Relaxed structures: P63/mmc Dy(0001) on P4/mbm V3B2(100)

3 cells of Dy(0001) on 2 of V3B2(100), with [01-10] along [001]; the film is strained by +4.9% and −4.2% in the plane and −0.1% along its normal. The learned potential PET-MAD placed the film on the substrate, for up to three pairs of terminations. DFT then relaxed up to 6 Å on each side of the interface, with the rest of the substrate held and the rest of the film rigid, and the same atoms of each slab alone.

The interface (B16Dy15V24), relaxed in r2SCAN+rVV10:
55
Lattice="-6.0051 0 0 -3.0025 -5.6981 0 0 0 38.4" pbc="T T F"
V -7.506 -4.811 7.45
V -4.503 -4.811 7.45
B -6.005 -0.566 7.82
B -3.003 -0.566 7.82
V -6.004 -2.822 8.204
V -3.001 -2.822 8.204
B -6.005 -5.002 8.997
B -3.002 -5.002 8.997
V -4.503 -1.007 9.365
V -1.501 -1.007 9.365
V -7.505 -3.842 10.153
V -4.503 -3.842 10.153
B -6.005 -2.217 10.514
B -3.002 -2.217 10.514
V -6.005 -5.692 11.187
V -3.002 -5.692 11.187
B -6.005 -3.477 11.794
B -3.002 -3.477 11.794
V -4.503 -1.835 12.176
V -1.501 -1.835 12.176
V -7.506 -4.68 13.011
V -4.503 -4.68 13.011
B -6.005 -0.633 13.386
B -3.003 -0.629 13.39
V -6.005 -2.846 14.005
V -3.003 -2.84 14.014
B -3.003 -5.065 14.649
B -6.005 -5.07 14.663
V -4.501 -1.006 15.027
V -1.507 -1.006 15.029
V -4.496 -3.865 15.85
V -7.516 -3.867 15.851
B -6.007 -2.215 16.182
B -3.004 -2.185 16.236
V -3.005 -5.693 16.876
V -2.999 0 16.935
B -6.01 -3.471 17.419
B -2.999 -3.411 17.481
V -4.587 -1.812 17.769
V -1.423 -1.811 17.77
Dy -7.521 -4.621 19.213
Dy -4.506 -4.571 19.224
Dy -2.962 -1.764 20.24
Dy -6.014 -1.716 21.824
Dy -6.113 -5.373 22.551
Dy -3.11 -3.794 22.555
Dy -8.218 -5.52 25.158
Dy -5.216 -3.621 25.158
Dy -2.213 -1.722 25.158
Dy -6.104 -5.524 28.02
Dy -3.101 -3.625 28.02
Dy -6.104 -1.726 28.02
Dy -8.236 -5.535 30.751
Dy -5.234 -3.636 30.751
Dy -2.232 -1.736 30.751

The strained slab of P63/mmc Dy(0001) alone (Dy15), relaxed in r2SCAN+rVV10:
15
Lattice="-6.0051 0 0 -3.0025 -5.6981 0 0 0 25.6" pbc="T T F"
Dy -8.326 -5.463 7.276
Dy -5.323 -3.564 7.276
Dy -2.32 -1.664 7.275
Dy -6.165 -5.443 9.99
Dy -3.163 -3.544 9.989
Dy -6.165 -1.644 9.991
Dy -8.271 -5.443 12.804
Dy -5.269 -3.543 12.804
Dy -2.266 -1.644 12.804
Dy -6.157 -5.447 15.666
Dy -3.154 -3.547 15.666
Dy -6.157 -1.648 15.666
Dy -8.29 -5.458 18.396
Dy -5.287 -3.558 18.396
Dy -2.284 -1.659 18.396

The interface (B16Dy15V24), relaxed in r2SCAN+rVV10:
55
Lattice="-6.0051 0 0 -3.0025 -5.6981 0 0 0 38.4" pbc="T T F"
B -6.005 -3.426 7.353
B -3.003 -3.426 7.353
V -4.505 -1.947 7.577
V -1.502 -1.947 7.577
V -7.508 -4.715 8.272
V -4.505 -4.715 8.272
B -6.004 -0.68 8.694
B -3.002 -0.68 8.694
V -6.005 -2.85 9.386
V -3.002 -2.85 9.386
B -6.006 -5.061 9.922
B -3.003 -5.061 9.922
V -4.503 -0.999 10.37
V -1.501 -0.999 10.37
V -7.506 -3.871 11.167
V -4.504 -3.871 11.167
B -6.005 -2.211 11.557
B -3.002 -2.211 11.557
V -6.005 -5.694 12.175
V -3.002 -5.694 12.175
B -6.008 -3.478 12.818
B -3.003 -3.478 12.817
V -4.504 -1.829 13.208
V -1.502 -1.827 13.198
V -7.509 -4.688 13.991
V -4.506 -4.684 14.001
B -6.016 -0.629 14.406
B -2.996 -0.633 14.406
V -6.006 -2.839 15.033
V -3.006 -2.841 15.03
B -5.984 -5.05 15.642
B -3.032 -5.053 15.652
V -4.508 -0.969 16.089
V -1.504 -0.981 16.089
V -7.511 -3.822 16.661
V -4.511 -3.86 16.846
B -3.019 -2.16 17.22
B -6 -2.14 17.216
V -6.12 -5.57 17.85
V -2.931 -5.512 17.901
Dy -7.519 -2.877 19.29
Dy -4.533 -1.847 19.391
Dy -4.72 -5.275 20.237
Dy -7.955 -5.183 22.18
Dy -5.064 -3.214 22.611
Dy -2.062 -1.528 22.646
Dy -4.15 -5.2 25.279
Dy -7.152 -3.301 25.279
Dy -4.15 -1.402 25.279
Dy -8.04 -5.204 28.14
Dy -5.037 -3.305 28.14
Dy -2.035 -1.406 28.14
Dy -4.168 -5.215 30.871
Dy -7.17 -3.316 30.871
Dy -4.168 -1.417 30.871

The interface (B16Dy15V24), relaxed in r2SCAN+rVV10:
55
Lattice="-6.0051 0 0 -3.0025 -5.6981 0 0 0 38.4" pbc="T T F"
V -6.004 -5.51 7.211
V -3.002 -5.51 7.211
B -6.007 -3.472 7.9
B -3.004 -3.472 7.9
V -4.505 -1.875 8.18
V -1.502 -1.875 8.18
V -7.507 -4.735 8.943
V -4.504 -4.735 8.943
B -6.006 -0.669 9.31
B -3.003 -0.669 9.31
V -6.005 -2.841 9.993
V -3.002 -2.841 9.993
B -6.005 -5.072 10.612
B -3.003 -5.072 10.612
V -4.503 -1.013 11.002
V -1.501 -1.013 11.002
V -7.506 -3.864 11.814
V -4.504 -3.864 11.814
B -6.006 -2.215 12.191
B -3.003 -2.215 12.191
V -6.001 -0.007 12.83
V -3 -0.01 12.834
B -6.002 -3.485 13.445
B -3.001 -3.48 13.457
V -4.496 -1.828 13.851
V -1.494 -1.825 13.854
V -7.498 -4.701 14.629
V -4.498 -4.699 14.634
B -5.996 -0.639 15.062
B -2.991 -0.636 15.091
V -5.988 -2.874 15.639
V -2.974 -2.85 15.681
B -6.019 -5.058 16.338
B -2.973 -5.042 16.264
V -4.516 -1.03 16.685
V -1.458 -0.948 16.745
V -4.467 -3.878 17.391
V -7.537 -3.777 17.402
B -5.929 -2.318 17.706
B -2.942 -2.189 17.843
Dy -6.629 -5.635 19.27
Dy -0.886 -1.426 19.782
Dy -3.92 -3.453 20.008
Dy -7.426 -3.585 22.424
Dy -4.444 -1.499 22.518
Dy -4.528 -5.419 22.654
Dy -6.546 -5.424 25.295
Dy -3.543 -3.525 25.295
Dy -6.546 -1.626 25.295
Dy -4.431 -5.428 28.156
Dy -7.433 -3.529 28.156
Dy -4.431 -1.629 28.156
Dy -6.564 -5.439 30.887
Dy -3.561 -3.54 30.887
Dy -6.564 -1.64 30.887
